Relaxed crystal structures

HfMoSb4 (Cm), relaxed in PBE:
{"group": "Cm", "cell": {"a": 10.392, "b": 3.667, "c": 8.462, "beta": 119.62}, "sites": [["Hf", "2a", 0.152, 0, 0.188], ["Mo", "2a", 0.8492, 0, 0.8071], ["Sb", "2a", 0.397, 0, 0.0945], ["Sb", "2a", 0.5915, 0, 0.8794], ["Sb", "2a", 0.1583, 0, 0.5452], ["Sb", "2a", 0.8606, 0, 0.4753]]}

TiMoAs4 (Cm), relaxed in PBE:
{"group": "Cm", "cell": {"a": 9.293, "b": 3.345, "c": 7.736, "beta": 119.4}, "sites": [["Ti", "2a", 0.155, 0, 0.195], ["Mo", "2a", 0.8437, 0, 0.8038], ["As", "2a", 0.4003, 0, 0.1003], ["As", "2a", 0.595, 0, 0.8933], ["As", "2a", 0.1458, 0, 0.5328], ["As", "2a", 0.8575, 0, 0.4728]]}

K2Mo3As3 (P-6m2), relaxed in PBE:
{"group": "P-6m2", "cell": {"a": 10.258, "c": 4.464}, "sites": [["As", "3j", 0.8284, 0.1716, 0], ["As", "3k", 0.1726, 0.8274, 0.5], ["Mo", "3k", 0.9114, 0.0886, 0.5], ["Mo", "3j", 0.0922, 0.9078, 0], ["K", "3k", 0.5374, 0.4626, 0.5], ["K", "1c", "1/3", "2/3", 0]]}

K2Mo2RuAs3 (Amm2), relaxed in PBE:
{"group": "Amm2", "cell": {"a": 4.475, "b": 10.028, "c": 17.764}, "sites": [["As", "2a", 0, 0, 0.833], ["As", "4d", 0, 0.2534, 0.0919], ["Ru", "2a", 0, 0, 0.0943], ["Mo", "4d", 0, 0.1343, 0.9595], ["As", "2b", 0.5, 0, 0.1764], ["As", "4e", 0.5, 0.2534, 0.9181], ["Ru", "2b", 0.5, 0, 0.9149], ["Mo", "4e", 0.5, 0.1323, 0.0495], ["K", "2b", 0.5, 0, 0.5401], ["K", "4e", 0.5, 0.1915, 0.7376], ["K", "2a", 0, 0, 0.3324]]}

K2MoRe2As3 (Amm2), relaxed in PBE:
{"group": "Amm2", "cell": {"a": 4.462, "b": 10.287, "c": 17.332}, "sites": [["As", "2a", 0, 0, 0.83], ["As", "4d", 0, 0.2615, 0.0856], ["Mo", "2a", 0, 0, 0.0937], ["Re", "4d", 0, 0.131, 0.9592], ["As", "2b", 0.5, 0, 0.1776], ["As", "4e", 0.5, 0.2602, 0.9218], ["Mo", "2b", 0.5, 0, 0.915], ["Re", "4e", 0.5, 0.1307, 0.0485], ["K", "2b", 0.5, 0, 0.5445], ["K", "4e", 0.5, 0.1987, 0.7356], ["K", "2a", 0, 0, 0.3432]]}

Mo6Sb11Te3 (Imm2), relaxed in PBE:
{"group": "Imm2", "cell": {"a": 9.581, "b": 9.743, "c": 9.663}, "sites": [["Mo", "4c", 0.3421, 0, -0.0017], ["Mo", "4d", 0, 0.3453, 0], ["Mo", "2a", 0, 0, 0.3437], ["Mo", "2a", 0, 0, 0.655], ["Sb", "8e", 0.1627, 0.1613, 0.1612], ["Sb", "8e", 0.1612, 0.163, 0.8371], ["Te", "4c", 0.2493, 0, 0.4982], ["Sb", "4d", 0, 0.2513, 0.5008], ["Te", "2b", 0, 0.5, 0.2508], ["Sb", "2b", 0, 0.5, 0.7473]]}

Cs2MoRe2As3 (Amm2), relaxed in PBE:
{"group": "Amm2", "cell": {"a": 4.48, "b": 10.896, "c": 18.487}, "sites": [["As", "2a", 0, 0, 0.8356], ["As", "4d", 0, 0.2451, 0.0756], ["Mo", "2a", 0, 0, 0.0826], ["Re", "4d", 0, 0.1238, 0.9562], ["As", "2b", 0.5, 0, 0.1608], ["As", "4e", 0.5, 0.2448, 0.9205], ["Mo", "2b", 0.5, 0, 0.9147], ["Re", "4e", 0.5, 0.1233, 0.0398], ["Cs", "2b", 0.5, 0, 0.5382], ["Cs", "4e", 0.5, 0.1984, 0.7298], ["Cs", "2a", 0, 0, 0.3365]]}

BaMoRe2As3 (Pm), relaxed in PBE:
{"group": "Pm", "cell": {"a": 9.064, "b": 4.46, "c": 9.054, "beta": 120.06}, "sites": [["Mo", "1a", 0.19, 0, 0.157], ["Re", "1a", 0.8521, 0, 0.0396], ["Re", "1a", 0.9668, 0, 0.8204], ["As", "1a", 0.0642, 0, 0.366], ["As", "1a", 0.641, 0, 0.7107], ["As", "1a", 0.2911, 0, 0.9285], ["Ba", "1a", 0.6697, 0, 0.3347], ["Re", "1b", 0.8184, 0.5, 0.8558], ["Re", "1b", 0.152, 0.5, 0.9689], ["Mo", "1b", 0.0366, 0.5, 0.1921], ["As", "1b", 0.9326, 0.5, 0.6429], ["As", "1b", 0.3675, 0.5, 0.2943], ["As", "1b", 0.6994, 0.5, 0.0619], ["Ba", "1b", 0.3324, 0.5, 0.6681]]}

K2Re3As3 (P-6m2), relaxed in PBE:
{"group": "P-6m2", "cell": {"a": 10.156, "c": 4.409}, "sites": [["K", "1a", 0, 0, 0], ["K", "3k", 0.2044, 0.7956, 0.5], ["Re", "3j", 0.755, 0.245, 0], ["Re", "3k", 0.5784, 0.4216, 0.5], ["As", "3j", 0.4939, 0.5061, 0], ["As", "3k", 0.8391, 0.1609, 0.5]]}
